Relaxed structures: Ba(110) on Ta2C(0001) (anti-CdI2 structure)

The metal film is strained to fit the substrate, and the learned potential PET-MAD placed it. DFT then relaxed the substrate's upper half and the film's two nearest planes, with the rest of the film rigid.

The substrate's slab alone (26 C and 52 Ta atoms), relaxed in r2SCAN+rVV10:
78
Lattice="-7.757 2.6871 0 -1.5514 -13.4356 0 0 0 32.1236" pbc="T T F"
Ta -3.101 -12.541 5.5
Ta -7.756 -9.854 5.5
Ta -4.653 -9.854 5.5
Ta -1.55 -9.854 5.5
Ta -6.204 -7.166 5.5
Ta -3.101 -7.166 5.5
Ta -7.756 -4.479 5.5
Ta -4.653 -4.479 5.5
Ta -1.55 -4.479 5.5
Ta -6.204 -1.792 5.5
Ta -3.101 -1.792 5.5
Ta -7.756 0.895 5.5
Ta -4.653 0.895 5.5
C -6.205 -10.749 6.71
C -3.102 -10.749 6.71
C -7.756 -8.062 6.71
C -4.654 -8.062 6.71
C -1.551 -8.062 6.71
C -6.205 -5.375 6.71
C -3.102 -5.375 6.71
C -7.756 -2.688 6.71
C -4.653 -2.688 6.71
C -1.551 -2.688 6.71
C -6.205 0 6.71
C -3.102 0 6.71
C 0.001 0 6.71
Ta -4.654 -11.644 7.956
Ta -1.551 -11.644 7.956
Ta -6.206 -8.957 7.956
Ta -3.103 -8.957 7.956
Ta -7.757 -6.27 7.956
Ta -4.654 -6.27 7.956
Ta -1.551 -6.27 7.956
Ta -6.206 -3.583 7.956
Ta -3.103 -3.583 7.956
Ta -7.757 -0.896 7.956
Ta -4.654 -0.896 7.956
Ta -1.551 -0.896 7.956
Ta -6.206 1.791 7.956
Ta -3.095 -12.544 10.431
Ta -7.749 -9.857 10.431
Ta -4.646 -9.857 10.431
Ta -1.544 -9.857 10.431
Ta -6.198 -7.17 10.431
Ta -3.095 -7.17 10.431
Ta -7.749 -4.482 10.431
Ta -4.646 -4.482 10.431
Ta -1.544 -4.482 10.431
Ta -6.198 -1.795 10.431
Ta -3.095 -1.795 10.431
Ta -7.749 0.892 10.431
Ta -4.646 0.892 10.431
C -6.199 -10.751 11.674
C -3.097 -10.751 11.674
C -7.751 -8.064 11.674
C -4.648 -8.064 11.674
C -1.545 -8.064 11.674
C -6.199 -5.377 11.674
C -3.097 -5.377 11.674
C -7.751 -2.69 11.674
C -4.648 -2.69 11.674
C -1.545 -2.69 11.674
C -6.199 -0.003 11.674
C -3.097 -0.003 11.674
C -7.751 2.685 11.674
Ta -4.649 -11.646 12.885
Ta -1.546 -11.646 12.885
Ta -6.2 -8.959 12.885
Ta -3.098 -8.959 12.885
Ta -7.752 -6.272 12.885
Ta -4.649 -6.272 12.885
Ta -1.546 -6.272 12.885
Ta -6.2 -3.585 12.885
Ta -3.097 -3.585 12.885
Ta -7.752 -0.898 12.885
Ta -4.649 -0.898 12.885
Ta -1.546 -0.898 12.885
Ta -6.2 1.79 12.885

The strained film alone (24 Ba atoms), relaxed in r2SCAN+rVV10:
24
Lattice="-7.757 2.6871 0 -1.5514 -13.4356 0 0 0 32.1236" pbc="T T F"
Ba -1.702 -11.162 15.181
Ba -5.322 -7.579 15.181
Ba -1.185 -6.683 15.181
Ba -4.805 -3.101 15.181
Ba -0.667 -2.205 15.181
Ba -4.287 1.378 15.181
Ba -7.633 -10.253 18.604
Ba -3.496 -9.357 18.604
Ba -7.116 -5.774 18.604
Ba -2.979 -4.879 18.604
Ba -6.599 -1.296 18.604
Ba -2.462 -0.4 18.604
Ba -1.688 -11.144 22.162
Ba -5.308 -7.561 22.162
Ba -1.171 -6.665 22.162
Ba -4.791 -3.082 22.162
Ba -0.654 -2.187 22.162
Ba -4.273 1.396 22.162
Ba -7.635 -10.248 25.704
Ba -3.498 -9.352 25.704
Ba -7.118 -5.769 25.704
Ba -2.981 -4.874 25.704
Ba -6.601 -1.291 25.704
Ba -2.463 -0.395 25.704
